Relaxed crystal structures

RbNaPbF6 (P312), relaxed in r2SCAN:
{"group": "P312", "cell": {"a": 5.889, "c": 5.853}, "sites": [["Rb", "1a", 0, 0, 0], ["Na", "1d", "1/3", "2/3", 0.5], ["Pb", "1f", "2/3", "1/3", 0.5], ["F", "6l", 0.388, 0.028, 0.6981]]}

PbF4 (P4/mbm), no spin, relaxed in r2SCAN:
{"group": "P4/mbm", "cell": {"a": 5.963, "c": 6.811}, "sites": [["Pb", "2a", 0, 0, 0], ["F", "4g", 0.1902, 0.6902, 0], ["F", "4e", 0, 0, 0.2868]]}

PbSnF8 (Cmmm), relaxed in r2SCAN:
{"group": "Cmmm", "cell": {"a": 7.916, "b": 5.942, "c": 5.903}, "sites": [["Pb", "2a", 0, 0, 0], ["Sn", "2c", 0.5, 0, 0.5], ["F", "8n", 0, 0.2596, 0.2564], ["F", "4g", 0.2474, 0, 0], ["F", "4h", 0.2603, 0, 0.5]]}

PbGeF8 (Cmmm), relaxed in r2SCAN:
{"group": "Cmmm", "cell": {"a": 7.979, "b": 5.697, "c": 5.721}, "sites": [["Pb", "2a", 0, 0, 0], ["Ge", "2c", 0.5, 0, 0.5], ["F", "8n", 0, 0.2682, 0.2703], ["F", "4g", 0.2443, 0, 0], ["F", "4h", 0.2849, 0, 0.5]]}

GeF4 (I4/mmm), no spin, relaxed in r2SCAN:
{"group": "I4/mmm", "cell": {"a": 3.774, "c": 8.271}, "sites": [["Ge", "2a", 0, 0, 0], ["F", "4c", 0, 0.5, 0], ["F", "4e", 0, 0, 0.2048]]}

PbTiF6 (R-3), no spin, relaxed in r2SCAN:
{"group": "R-3", "cell": {"a": 7.155, "c": 7.014}, "sites": [["Pb", "3a", 0, 0, 0], ["Ti", "3b", 0, 0, 0.5], ["F", "18f", 0.158, -0.0775, 0.6618]]}

PbGeF8 (P42/m), relaxed in r2SCAN:
{"group": "P4_2/m", "cell": {"a": 6.746, "c": 7.279}, "sites": [["Pb", "2e", 0, 0, 0.25], ["Ge", "2d", 0.5, 0, 0], ["F", "8k", 0.3095, 0.0461, 0.1815], ["F", "4j", -0.0212, 0.1778, 0], ["F", "4j", 0.5562, 0.2468, 0]]}

PbGeF8 (I41/amd), relaxed in r2SCAN:
{"group": "I4_1/amd", "origin": 1, "cell": {"a": 5.71, "c": 15.968}, "sites": [["Pb", "4a", 0, 0, 0], ["Ge", "4b", 0, 0, 0.5], ["F", "16g", 0.2693, 0.2693, 0], ["F", "8e", 0, 0, 0.122], ["F", "8e", 0, 0, 0.3925]]}
